Relaxed structures from a DFT study of these cases:
- bis(ethylcyclopentadienyl)ruthenium adsorbed on a full inhibitor layer of butyltrihydroxysilane (bound by Si(nBu)(OH)3 + H* → SiC4H11O2* + H2O; 2.8 per nm²) on amorphous SiO2 with 4.1 OH per nm²
- the reaction [C4H10O2Si]H* + Ru(EtCp)2 → [C4H10O2Si]Ru(EtCp)* + EtCpH (Ru(EtCp)2 = bis(ethylcyclopentadienyl)ruthenium) at a full inhibitor layer of butyltrihydroxysilane (bound by Si(nBu)(OH)3 + H* → SiC4H11O2* + H2O; 2.8 per nm²) on amorphous SiO2 with 4.1 OH per nm²
- the reaction O-H* + Ru(EtCp)2 → O-Ru(EtCp)* + EtCpH (Ru(EtCp)2 = bis(ethylcyclopentadienyl)ruthenium) at a full inhibitor layer of butyltrihydroxysilane (bound by Si(nBu)(OH)3 + H* → SiC4H11O2* + H2O; 2.8 per nm²) on amorphous SiO2 with 4.1 OH per nm²
- bis(ethylcyclopentadienyl)ruthenium adsorbed on a full inhibitor layer of butyltrihydroxysilane (bound by Si(nBu)(OH)3 + H* → SiC4H11O2* + H2O; 2.8 per nm²), less one molecule per cell, on amorphous SiO2 with 4.1 OH per nm²
- the reaction [C4H10O2Si]H* + Ru(EtCp)2 → [C4H10O2Si]Ru(EtCp)* + EtCpH (Ru(EtCp)2 = bis(ethylcyclopentadienyl)ruthenium) at a full inhibitor layer of butyltrihydroxysilane (bound by Si(nBu)(OH)3 + H* → SiC4H11O2* + H2O; 2.8 per nm²), less one molecule per cell, on amorphous SiO2 with 4.1 OH per nm²
- the reaction O-H* + Ru(EtCp)2 → O-Ru(EtCp)* + EtCpH (Ru(EtCp)2 = bis(ethylcyclopentadienyl)ruthenium) at a full inhibitor layer of butyltrihydroxysilane (bound by Si(nBu)(OH)3 + H* → SiC4H11O2* + H2O; 2.8 per nm²), less one molecule per cell, on amorphous SiO2 with 4.1 OH per nm²

They can include metastable forms and reference structures, such as a clean host or a free molecule. Learned potentials proposed many of the starting structures, and made any amorphous part.

A slab (C26H60O66RuSi32), relaxed in r2SCAN+rVV10 with the first 34 atoms held:
185
Lattice="12.0481 0 0 -0.1842 12.0409 0 0 0 30" pbc="T T F"
H 6.495 8.504 6
H 1.397 2.37 6.221
H 5.891 4.253 6.189
H 11.44 11.547 6.236
O 0.269 11.591 6.618
O 0.771 2.226 6.933
O 8.161 3.645 7.092
H 10.633 4.226 7.212
Si 6.606 3.958 7.436
Si 6.571 8.685 7.449
Si 0.771 0.764 7.654
O 7.192 10.182 7.744
H 2.94 4.14 7.884
Si 9.444 3.98 8.027
O 5.941 2.668 8.148
O 7.549 7.546 8.092
O 5.076 8.57 8.086
O 2.237 0.405 8.21
O 6.488 5.182 8.481
O 9.145 0.083 8.704
O 11.695 0.874 8.784
O 9.067 5.368 8.81
O 3.884 10.753 8.875
O 9.703 2.679 8.951
Si 7.654 6.183 8.968
Si 7.948 10.878 9.001
Si 3.326 0.06 9.346
Si 10.2 1.178 9.301
Si 4.285 9.267 9.312
O 8.806 9.659 9.647
O 2.968 8.441 9.835
O 6.863 11.426 10.101
O 5.329 9.28 10.562
O 2.308 11.819 10.685
Si 3.021 4.293 9.332
O 3.013 5.887 9.472
O 4.471 1.165 9.663
Si 5.37 2.513 9.672
O 4.392 3.747 9.991
O 1.818 3.573 10.154
O 7.312 6.464 10.515
Si 2.859 7.023 10.581
O 6.533 2.619 10.817
O 10.324 1.087 10.901
Si 9.199 9.484 11.215
O 1.413 6.783 11.282
O 11.726 3.254 11.531
O 10.673 10.033 11.491
O 4.144 7.027 11.585
Si 1.295 3.3 11.662
O 9.026 7.971 11.722
Si 7.089 11.487 11.705
Si 10.456 2.337 11.922
O 9.035 3.167 11.866
Si 7.674 7.099 11.949
Si 4.976 8.399 11.925
Si 7.578 2.416 12.046
Si 2.009 0.272 12.145
O 7.953 0.853 12.057
O 8.161 10.354 12.105
O 1.952 1.916 12.251
O 0.318 11.816 12.36
O 6.433 8.002 12.495
O 1.679 4.558 12.645
Si 1.147 6.109 12.738
O 5.831 11.331 12.703
O 3.952 9.267 12.818
Si 11.419 10.599 12.809
O 7.994 5.967 13.029
O 11.679 6.122 13.317
O 0.252 9.345 13.321
O 2.737 11.606 13.285
O 10.744 1.815 13.405
O 7.072 2.751 13.548
O 1.927 7.144 13.736
H 9.182 3.887 13.793
O 10.359 11.236 13.878
Si 3.365 10.249 13.958
H 7.916 10.245 14.196
Si 1.126 8.449 14.358
Si 5.945 11.295 14.359
Si 10.3 0.702 14.499
Si 8.464 5.8 14.573
H 1.476 2.555 14.727
O 9.112 4.303 14.661
H 4.151 6.51 14.656
O 8.755 1.016 14.827
O 7.194 10.386 14.817
O 6.187 0.75 14.937
Si 7.362 1.86 14.918
Si 11.273 6.451 14.896
O 9.694 6.808 14.943
O 4.862 7.103 14.911
O 2.272 9.464 14.877
O 4.568 10.68 14.927
O 0.052 7.791 15.372
O 1.004 2.808 15.526
H 0.115 4.431 15.599
O 7.248 6.019 15.57
O 11.218 0.873 15.788
O 11.636 5.212 15.849
H 1.584 11.7 15.967
Si 5.86 6.684 16.144
O 7.27 2.715 16.255
H 6.606 8.92 16.333
Si 0.442 1.602 16.531
H 9.773 3.895 16.458
H 3.645 1.044 16.737
C 1.637 0.247 16.883
H 2.442 7.886 16.916
O 5.224 5.438 17.01
H 1.963 5.209 17.14
C 6.25 8.21 17.085
O 9.617 3.441 17.3
H 3.5 10.589 17.276
C 3.001 0.576 17.491
H 4.4 5.619 17.49
H 5.312 8.633 17.464
H 0.901 11.619 17.56
H 8.044 11.933 17.598
Si 8.055 3.057 17.669
H 5.536 12.014 17.678
H 11.146 2.805 17.822
C 2.568 7.279 17.799
H 9.798 0.623 17.863
O 12.01 2.341 17.879
H 6.501 4.663 17.925
C 2.337 5.866 17.914
H 8.116 7.447 17.911
H 10.991 8.381 17.853
C 3.503 11.37 18.043
H 10.675 5.709 18.141
C 7.281 8.09 18.216
H 2.89 1.31 18.296
C 8.856 0.371 18.36
O 7.294 4.3 18.364
H 7.718 9.076 18.401
C 4.928 11.632 18.504
H 4.352 3.31 18.638
C 11.158 7.813 18.757
C 8.175 1.651 18.855
C 10.99 6.404 18.906
H 5.411 10.726 18.881
H 2.901 10.986 18.875
H 9.354 10.485 19.021
C 3.03 7.751 19.067
H 5.134 0.338 19.301
H 7.178 1.43 19.25
H 1.926 3.467 19.275
C 2.658 5.463 19.26
Ru 1.027 6.908 19.282
H 3.3 8.769 19.302
H 6.28 6.57 19.378
C 6.705 7.569 19.527
C 8.967 11.404 19.472
H 8.735 2.07 19.701
C 4.06 3.434 19.683
C 2.671 4.071 19.801
H 5.871 8.213 19.829
H 11.089 0.174 20.013
C 3.084 6.639 19.959
C 11.595 8.338 20.011
H 8.03 11.129 19.972
H 11.499 3.933 20.089
H 4.077 2.448 20.154
H 4.82 4.051 20.166
C 11.324 6.042 20.25
H 11.807 9.374 20.226
H 8.593 6.885 20.33
H 9.071 4.452 20.546
C 9.973 11.909 20.499
C 7.756 7.522 20.625
C 11.215 4.675 20.842
H 8.16 8.519 20.823
H 2.37 4.096 20.852
C 11.695 7.248 20.93
H 3.405 6.668 20.99
H 9.78 0.729 21.053
H 10.209 11.132 21.229
C 9.803 4.379 21.353
H 7.349 7.131 21.56
H 11.934 4.579 21.661
H 9.748 3.376 21.781
H -0.051 7.316 21.965
H 9.51 5.093 22.126

A slab (C26H60O66RuSi32), relaxed in r2SCAN+rVV10 with the first 34 atoms held:
185
Lattice="12.0481 0 0 -0.1842 12.0409 0 0 0 30" pbc="T T F"
H 6.495 8.504 6
H 1.397 2.37 6.221
H 5.891 4.253 6.189
H 11.44 11.547 6.236
O 0.269 11.591 6.618
O 0.771 2.226 6.933
O 8.161 3.645 7.092
H 10.633 4.226 7.212
Si 6.606 3.958 7.436
Si 6.571 8.685 7.449
Si 0.771 0.764 7.654
O 7.192 10.182 7.744
H 2.94 4.14 7.884
Si 9.444 3.98 8.027
O 5.941 2.668 8.148
O 7.549 7.546 8.092
O 5.076 8.57 8.086
O 2.237 0.405 8.21
O 6.488 5.182 8.481
O 9.145 0.083 8.704
O 11.695 0.874 8.784
O 9.067 5.368 8.81
O 3.884 10.753 8.875
O 9.703 2.679 8.951
Si 7.654 6.183 8.968
Si 7.948 10.878 9.001
Si 3.326 0.06 9.346
Si 10.2 1.178 9.301
Si 4.285 9.267 9.312
O 8.806 9.659 9.647
O 2.968 8.441 9.835
O 6.863 11.426 10.101
O 5.329 9.28 10.562
O 2.308 11.819 10.685
Si 3.018 4.296 9.336
O 2.983 5.887 9.501
O 4.472 1.166 9.663
Si 5.371 2.515 9.672
O 4.393 3.751 9.989
O 1.815 3.567 10.152
O 7.291 6.479 10.503
Si 2.839 7.033 10.602
O 6.548 2.617 10.809
O 10.348 1.081 10.902
Si 9.208 9.475 11.21
O 1.406 6.806 11.34
O 10.691 10.015 11.469
O 11.755 3.251 11.584
O 4.133 7.046 11.594
Si 1.332 3.304 11.677
O 9.026 7.963 11.711
Si 7.103 11.478 11.707
Si 10.489 2.318 11.932
O 9.07 3.151 11.858
Si 7.669 7.097 11.938
Si 4.985 8.405 11.928
O 7.973 0.845 12.05
Si 7.606 2.41 12.025
Si 2.019 0.281 12.143
O 8.179 10.35 12.104
O 1.985 1.916 12.234
O 0.324 11.827 12.355
O 6.441 8.008 12.502
O 1.727 4.569 12.641
O 5.86 11.321 12.725
Si 1.173 6.103 12.796
Si 11.451 10.581 12.777
O 4.004 9.251 12.891
O 7.994 5.936 12.98
O 0.322 9.343 13.257
O 2.756 11.605 13.265
O 10.777 1.784 13.423
O 11.732 6.059 13.44
O 7.132 2.744 13.536
H 9.224 3.916 13.694
O 1.962 7.15 13.782
O 10.375 11.187 13.854
H 4.171 6.073 14.017
Si 3.378 10.278 13.98
O 5.089 5.839 14.179
H 7.905 10.165 14.277
Si 1.154 8.477 14.354
Si 5.967 11.282 14.383
Si 10.355 0.638 14.51
Si 8.508 5.784 14.509
H 0.014 2.907 14.595
O 9.254 4.333 14.565
O 6.27 0.742 14.941
O 8.825 1 14.877
Si 7.435 1.855 14.894
O 9.655 6.891 14.857
O 2.282 9.497 14.895
O 7.155 10.304 14.865
Si 11.234 6.534 14.96
O 4.564 10.738 14.955
O 0.035 7.88 15.349
O 0.446 3.074 15.442
O 7.298 5.931 15.54
Si 5.666 6.039 15.699
H 2.453 0.684 15.773
O 11.339 0.745 15.764
H 11.927 4.569 15.881
O 11.483 5.425 16.094
H 4.122 7.841 16.13
H 5.773 8.419 16.113
O 7.304 2.796 16.179
H 5.374 3.921 16.343
Si 0.371 1.768 16.488
C 5.134 7.611 16.492
H 8.61 8.76 16.577
C 2.03 1.017 16.728
H 3.173 2.85 16.715
O 5.184 4.806 16.679
H 11.887 10.21 16.682
H 9.859 4.259 16.844
H 4.786 0.908 17.017
H 1.905 0.121 17.345
C 2.981 2.022 17.406
O 9.606 3.503 17.39
Si 8.057 3.024 17.642
C 8.664 8.571 17.638
H 9.522 6.503 17.75
C -0.068 9.984 17.733
H 0.761 7.897 17.758
C 4.306 1.412 17.862
O 11.896 2.26 17.93
H 11.045 2.743 17.92
H 6.453 4.55 18.02
C 5.131 7.62 18.025
H 8.899 0.775 18.099
H 4.974 2.226 18.168
H 3.639 9.161 18.18
H 5.291 9.749 18.233
H 2.483 2.465 18.275
C 9.14 7.375 18.259
C 0.419 8.764 18.302
H 4.495 6.809 18.396
H 6.141 7.423 18.403
H 7.196 0.94 18.495
O 7.219 4.143 18.454
H 7.852 10.458 18.529
C 8.17 1.441 18.578
C 4.635 8.946 18.589
C 8.263 9.471 18.673
H 11.231 11.861 18.715
C 11.617 10.855 18.808
H 3.321 11.639 18.77
Ru 10.391 9.051 18.883
C 4.148 0.443 19.027
H 5.112 0.029 19.334
H 10.164 4.931 19.444
C 9.036 7.522 19.68
C 0.356 8.891 19.722
H 3.709 0.944 19.892
C 8.493 8.826 19.928
C 11.875 10.181 20.044
C 8.52 1.636 20.06
H 9.526 2.064 20.149
H 11.363 6.056 20.081
C 4.583 8.948 20.109
C 10.445 5.516 20.321
H 0.66 8.145 20.442
H 8.976 11.661 20.43
H 7.837 2.371 20.502
H 3.89 8.186 20.475
H 5.568 8.731 20.528
H 4.252 9.912 20.5
C 9.336 6.484 20.714
H 7.274 11.938 20.736
C 8.455 0.34 20.858
H 8.417 5.915 20.905
H 8.289 9.241 20.904
H 1.316 0.346 21.06
H 10.655 4.815 21.131
C 11.775 10.772 21.411
H 10.905 11.429 21.466
H 9.589 6.988 21.651
H 1.874 10.929 21.719
C 0.988 11.566 21.765
H 11.614 9.975 22.142
C 8.743 0.554 22.337
H 9.72 1.021 22.483
H 7.996 1.21 22.789
H 0.92 11.986 22.77
H 8.556 11.653 22.89

A slab (C26H60O66RuSi32), relaxed in r2SCAN+rVV10 with the first 34 atoms held:
185
Lattice="12.0481 0 0 -0.1842 12.0409 0 0 0 30" pbc="T T F"
H 6.495 8.504 6
H 1.397 2.37 6.221
H 5.891 4.253 6.189
H 11.44 11.547 6.236
O 0.269 11.591 6.618
O 0.771 2.226 6.933
O 8.161 3.645 7.092
H 10.633 4.226 7.212
Si 6.606 3.958 7.436
Si 6.571 8.685 7.449
Si 0.771 0.764 7.654
O 7.192 10.182 7.744
H 2.94 4.14 7.884
Si 9.444 3.98 8.027
O 5.941 2.668 8.148
O 7.549 7.546 8.092
O 5.076 8.57 8.086
O 2.237 0.405 8.21
O 6.488 5.182 8.481
O 9.145 0.083 8.704
O 11.695 0.874 8.784
O 9.067 5.368 8.81
O 3.884 10.753 8.875
O 9.703 2.679 8.951
Si 7.654 6.183 8.968
Si 7.948 10.878 9.001
Si 3.326 0.06 9.346
Si 10.2 1.178 9.301
Si 4.285 9.267 9.312
O 8.806 9.659 9.647
O 2.968 8.441 9.835
O 6.863 11.426 10.101
O 5.329 9.28 10.562
O 2.308 11.819 10.685
Si 3.026 4.303 9.334
O 3.016 5.895 9.486
O 4.471 1.166 9.663
Si 5.372 2.512 9.672
O 4.394 3.748 9.99
O 1.818 3.597 10.16
O 7.298 6.474 10.508
Si 2.858 7.03 10.596
O 6.538 2.616 10.817
O 10.33 1.077 10.898
Si 9.199 9.476 11.213
O 1.42 6.79 11.315
O 11.731 3.251 11.529
O 10.677 10.025 11.473
O 4.14 7.042 11.602
Si 1.298 3.314 11.666
O 9.019 7.963 11.723
Si 7.096 11.478 11.708
O 9.051 3.162 11.844
Si 10.468 2.326 11.915
Si 7.66 7.098 11.945
Si 4.974 8.414 11.933
O 7.965 0.845 12.049
Si 7.598 2.41 12.032
Si 2.01 0.289 12.138
O 8.17 10.349 12.107
O 1.967 1.933 12.243
O 0.31 11.849 12.327
O 6.428 8.007 12.502
O 1.662 4.565 12.669
O 5.851 11.319 12.723
Si 1.14 6.121 12.772
O 3.961 9.276 12.847
Si 11.447 10.603 12.769
O 7.95 5.939 13.005
O 0.338 9.372 13.228
O 11.668 6.143 13.339
O 2.73 11.618 13.279
O 10.748 1.797 13.396
O 7.126 2.738 13.544
H 9.259 3.896 13.754
O 1.915 7.153 13.785
O 10.402 11.207 13.873
Si 3.361 10.274 13.971
Si 1.126 8.495 14.344
H 7.914 10.195 14.279
Si 5.957 11.277 14.382
Si 10.358 0.673 14.495
Si 8.464 5.781 14.534
H 1.31 2.947 14.649
O 9.221 4.337 14.611
O 6.251 0.735 14.945
O 8.815 0.975 14.857
Si 7.427 1.839 14.901
Si 11.206 6.554 14.886
H 4.176 6.7 14.892
O 9.619 6.889 14.87
O 2.267 9.497 14.897
O 7.154 10.309 14.86
O 4.554 10.719 14.943
O 4.955 7.207 15.136
O -0.028 7.918 15.315
O 0.692 3.069 15.375
O 7.264 5.882 15.569
H -0.046 4.565 15.67
H 2.321 0.383 15.846
O 11.33 0.834 15.759
O 11.558 5.399 15.937
O 7.36 2.751 16.199
Si 5.969 6.605 16.274
Si 0.424 1.81 16.435
H 1.844 6.385 16.36
H 9.692 4.134 16.589
C 2.008 0.922 16.748
H 7.089 8.677 16.656
H 2.766 1.704 16.895
O 5.284 5.345 17.08
C 2.286 6.437 17.34
C 6.609 7.964 17.335
O 9.521 3.711 17.441
H 4.428 5.507 17.504
H 3.073 8.533 17.46
H 3.647 10.951 17.495
Si 8.067 2.955 17.672
H 11.021 8.275 17.662
H 6.655 0.386 17.765
H 9.221 0.853 17.834
O 11.922 2.461 17.799
H 11.062 2.931 17.792
H 5.774 8.512 17.788
H 1.2 11.155 17.773
C 2.925 7.573 17.932
C 1.84 12.025 17.963
H 1.888 4.381 18.149
H 6.387 4.365 18.092
H 8.184 6.635 18.059
H 8.076 10.61 18.162
C 2.312 5.366 18.293
C 3.248 11.555 18.318
H 4.087 0.39 18.392
C 7.594 7.488 18.419
C 8.469 1.342 18.468
O 7.049 3.829 18.571
H 10.645 5.783 18.615
C 11.29 7.924 18.647
H 8.324 8.276 18.63
C 7.273 0.404 18.671
H 1.592 0.504 18.825
C 7.498 11.012 19.003
Ru 1.175 7.025 19.108
H 6.597 10.393 19.07
C 11.089 6.606 19.155
C 3.344 7.198 19.248
H 8.977 1.538 19.419
H 6.631 0.802 19.465
C 2.974 5.831 19.48
H 6.126 6.361 19.529
H 0.159 9.737 19.59
H 2.635 9.896 19.579
C 3.288 10.771 19.622
C 6.914 7.097 19.726
C -0.123 8.698 19.664
H 4.3 10.425 19.849
H 3.862 7.835 19.948
H 0.133 3.871 20.045
H 6.409 7.983 20.135
H 10.433 3.997 20.181
H 9.256 11.404 20.225
C 8.301 10.878 20.29
H 8.347 5.618 20.369
H 4.199 4.411 20.468
C 11.595 6.554 20.494
H 8.523 9.832 20.511
H 2.957 11.393 20.458
C 11.365 4.047 20.748
C 3.301 5.005 20.685
C 7.894 6.538 20.746
H 2.493 4.286 20.847
C 0.069 7.852 20.798
H 8.701 7.249 20.946
H 7.75 11.291 21.14
C 11.514 5.396 21.438
H 11.355 3.234 21.476
H 7.402 6.306 21.693
H 0.521 8.143 21.735
H 4.414 6.47 21.837
C 3.537 5.828 21.945
H 0.353 5.397 22.079
H 10.657 5.557 22.106
H 2.677 6.467 22.154
H 3.707 5.18 22.806

A slab (C12H42O66Si32), relaxed in r2SCAN+rVV10 with the first 34 atoms held:
152
Lattice="12.0481 0 0 -0.1842 12.0409 0 0 0 30" pbc="T T F"
H 6.495 8.504 6
H 1.397 2.37 6.221
H 5.891 4.253 6.189
H 11.44 11.547 6.235
O 0.269 11.591 6.618
O 0.771 2.226 6.933
O 8.161 3.645 7.092
H 10.633 4.226 7.212
Si 6.606 3.958 7.436
Si 6.571 8.685 7.449
Si 0.771 0.764 7.654
O 7.192 10.182 7.744
H 2.94 4.14 7.884
Si 9.444 3.98 8.027
O 5.941 2.668 8.148
O 7.549 7.546 8.092
O 5.076 8.57 8.086
O 2.237 0.405 8.21
O 6.488 5.182 8.481
O 9.145 0.083 8.704
O 11.695 0.874 8.784
O 9.067 5.368 8.81
O 3.884 10.753 8.875
O 9.703 2.679 8.951
Si 7.654 6.183 8.968
Si 7.948 10.878 9.001
Si 3.326 0.06 9.346
Si 10.2 1.178 9.301
Si 4.285 9.267 9.312
O 8.806 9.659 9.647
O 2.968 8.441 9.835
O 6.863 11.426 10.101
O 5.329 9.28 10.562
O 2.308 11.819 10.685
Si 3.025 4.297 9.333
O 3.013 5.891 9.491
O 4.472 1.166 9.663
Si 5.374 2.514 9.675
O 4.397 3.751 9.989
O 1.821 3.576 10.151
O 7.29 6.477 10.507
Si 2.84 7.028 10.595
O 6.536 2.623 10.822
O 10.335 1.081 10.897
Si 9.193 9.483 11.215
O 1.405 6.784 11.311
O 11.73 3.264 11.521
O 10.675 10.016 11.482
O 4.126 7.042 11.611
Si 1.299 3.308 11.66
O 9.01 7.971 11.719
Si 7.095 11.49 11.71
O 9.051 3.164 11.849
Si 10.472 2.333 11.912
Si 7.671 7.087 11.945
Si 4.976 8.416 11.924
O 7.968 0.855 12.041
Si 7.592 2.418 12.043
Si 1.998 0.28 12.136
O 8.157 10.35 12.105
O 1.945 1.919 12.241
O 0.313 11.809 12.342
O 6.405 7.955 12.522
O 1.691 4.558 12.647
O 5.85 11.35 12.731
Si 1.158 6.106 12.778
Si 11.427 10.584 12.794
O 3.99 9.268 12.87
O 8.016 5.934 12.986
O 0.269 9.337 13.301
O 2.731 11.613 13.27
O 10.772 1.804 13.388
O 11.704 6.085 13.388
H 4.692 5.902 13.476
O 7.118 2.744 13.556
H 9.269 3.878 13.671
O 1.935 7.161 13.754
O 10.371 11.216 13.867
Si 3.356 10.279 13.971
O 4.986 5.322 14.183
Si 1.127 8.461 14.368
Si 5.947 11.312 14.392
Si 10.346 0.688 14.483
Si 8.51 5.724 14.519
H 7.967 10.32 14.459
O 9.238 4.268 14.553
O 8.796 0.975 14.812
H 1.39 2.758 14.792
Si 7.433 1.859 14.92
Si 11.258 6.469 14.946
O 9.669 6.797 14.933
O 2.267 9.487 14.883
O 7.105 10.307 14.886
O 4.541 10.748 14.941
O 6.24 0.766 14.966
H 5.438 8.224 15.119
O 0.039 7.823 15.38
O 7.267 5.853 15.51
O 0.897 2.929 15.599
Si 5.621 5.902 15.573
O 11.284 0.838 15.758
H 0.08 4.504 15.78
H 1.832 11.919 15.915
O 11.579 5.289 15.985
C 5.137 7.628 15.989
H 4.046 7.704 16.054
O 7.374 2.732 16.252
Si 0.441 1.634 16.545
H 5.039 3.934 16.474
H 3.644 1.48 16.741
H 9.98 4.211 16.734
O 5.161 4.848 16.748
C 1.776 0.408 16.842
H 6.869 8.04 17.227
C 5.789 8.23 17.244
H 5.678 9.319 17.214
O 9.718 3.512 17.347
H 3.897 11.111 17.364
H 7.731 12.034 17.423
H 9.617 0.407 17.493
C 3.049 0.948 17.494
H 1.136 11.69 17.493
Si 8.172 3.074 17.674
H 5.775 0.866 17.822
O 11.978 2.232 17.944
H 11.15 2.756 17.906
H 6.545 4.581 17.933
C 8.721 0.28 18.107
C 3.716 11.888 18.113
H 2.799 1.685 18.266
O 7.347 4.268 18.384
C 5.197 7.71 18.549
H 8.871 10.241 18.51
C 5.219 0.388 18.632
H 5.269 6.62 18.586
H 4.126 7.943 18.569
C 8.37 1.609 18.785
H 3.151 11.415 18.923
H 5.668 11.643 19.048
C 8.783 11.17 19.083
H 10.911 11.517 19.307
H 5.058 1.138 19.411
H 7.469 1.496 19.394
H 9.165 1.891 19.485
H 7.908 11.047 19.731
H 6.944 8.052 19.784
C 5.882 8.309 19.769
H 5.805 9.399 19.765
C 10.031 11.358 19.936
H 10.129 0.18 20.598
H 10.217 10.483 20.561
H 5.438 7.946 20.696

A slab (C12H42O66Si32), relaxed in r2SCAN+rVV10 with the first 34 atoms held:
152
Lattice="12.0481 0 0 -0.1842 12.0409 0 0 0 30" pbc="T T F"
H 6.495 8.504 6
H 1.397 2.37 6.221
H 5.891 4.253 6.189
H 11.44 11.547 6.236
O 0.269 11.591 6.618
O 0.771 2.226 6.933
O 8.161 3.645 7.092
H 10.633 4.226 7.212
Si 6.606 3.958 7.436
Si 6.571 8.685 7.449
Si 0.771 0.764 7.654
O 7.192 10.182 7.744
H 2.94 4.14 7.884
Si 9.444 3.98 8.027
O 5.941 2.668 8.148
O 7.549 7.546 8.092
O 5.076 8.57 8.086
O 2.237 0.405 8.21
O 6.488 5.182 8.481
O 9.145 0.083 8.704
O 11.695 0.874 8.784
O 9.067 5.368 8.81
O 3.884 10.753 8.875
O 9.703 2.679 8.951
Si 7.654 6.183 8.968
Si 7.948 10.878 9.001
Si 3.326 0.06 9.346
Si 10.2 1.178 9.301
Si 4.285 9.267 9.312
O 8.806 9.659 9.647
O 2.968 8.441 9.835
O 6.863 11.426 10.101
O 5.329 9.28 10.562
O 2.308 11.819 10.685
Si 3.001 4.304 9.33
O 3.002 5.899 9.464
O 4.47 1.164 9.657
Si 5.35 2.52 9.661
O 4.37 3.75 9.985
O 1.787 3.616 10.154
O 7.336 6.452 10.526
Si 2.851 7.026 10.581
O 6.517 2.634 10.796
O 10.335 1.09 10.903
Si 9.197 9.497 11.22
O 1.409 6.806 11.298
O 10.667 10.062 11.501
O 11.728 3.28 11.552
O 4.139 7.032 11.578
Si 1.303 3.325 11.678
O 9.027 7.985 11.737
Si 7.09 11.498 11.706
O 9.025 3.191 11.752
Si 10.441 2.371 11.888
Si 4.984 8.389 11.919
Si 7.59 2.449 11.993
Si 7.698 7.078 11.964
Si 2.013 0.305 12.135
O 7.934 0.876 12.066
O 8.162 10.369 12.107
O 1.985 1.935 12.185
O 0.318 11.858 12.378
O 6.427 7.947 12.51
O 1.694 4.59 12.645
O 5.838 11.323 12.708
Si 1.179 6.132 12.762
Si 11.403 10.652 12.815
O 4 9.25 12.868
O 8.07 5.945 13.041
O 2.759 11.616 13.246
O 10.657 1.898 13.403
O 11.711 6.115 13.379
O 0.213 9.393 13.358
O 7.066 2.819 13.493
O 1.915 7.214 13.741
H 5.666 4.345 13.856
Si 3.376 10.285 13.95
O 10.334 11.302 13.872
H 9.96 3.943 14.126
O 5.175 5.1 14.201
Si 1.128 8.514 14.366
H 7.974 10.374 14.419
Si 5.936 11.321 14.364
Si 10.286 0.765 14.501
Si 8.567 5.698 14.563
O 9.234 4.206 14.701
O 6.176 0.802 14.872
O 8.731 1.051 14.855
Si 7.347 1.908 14.853
Si 11.321 6.517 14.929
O 2.275 9.523 14.876
O 7.135 10.381 14.892
O 4.554 10.733 14.94
O 9.729 6.77 14.97
H 5.769 8.121 15.001
O 1.039 2.737 15.195
H 0.744 3.654 15.273
H 4.117 7.623 15.308
O 0.073 7.854 15.414
Si 5.703 5.808 15.571
O 7.359 5.782 15.598
H 2.053 0.051 15.745
C 5.14 7.549 15.69
O 11.204 0.948 15.787
O 11.802 5.233 15.808
O 7.185 2.813 16.161
Si 0.49 1.74 16.371
H 9.552 3.733 16.447
H 0.159 10.297 16.531
C 1.841 0.529 16.71
H 4.972 4.065 16.757
H 11.799 5.235 16.769
H 2.74 1.112 16.938
O 5.191 4.989 16.905
H 5.441 9.225 17.02
C 5.223 8.156 17.103
O 9.466 3.363 17.343
H 3.122 8.456 17.341
H 7.726 0.419 17.592
Si 7.932 2.829 17.649
C 0.194 10.642 17.571
O 0.024 2.567 17.692
H 11.125 2.797 17.736
H 6.061 7.726 17.666
H 11.349 11.257 17.706
H 2.319 10.836 17.799
C 1.442 11.493 17.78
C 3.936 7.981 17.901
H 3.689 6.917 17.972
H 6.523 4.486 18.166
H 10.105 0.76 18.28
C 7.983 1.128 18.389
H 0.989 8.784 18.358
H 11.273 8.865 18.36
C 0.135 9.448 18.512
O 7.099 3.837 18.598
H 1.39 11.963 18.768
C 9.31 0.708 19.03
H 7.171 1.058 19.122
H 4.281 9.655 19.233
C 4.03 8.593 19.291
H 9.065 11.698 19.336
H 0.154 9.774 19.555
H 3.089 8.504 19.837
H 9.777 2.605 19.945
H 4.805 8.101 19.883
H 11.837 1.201 20.094
C 9.708 1.549 20.235
C 11.036 1.099 20.83
H 8.917 1.496 20.991
H 10.988 0.051 21.136
H 11.308 1.69 21.706
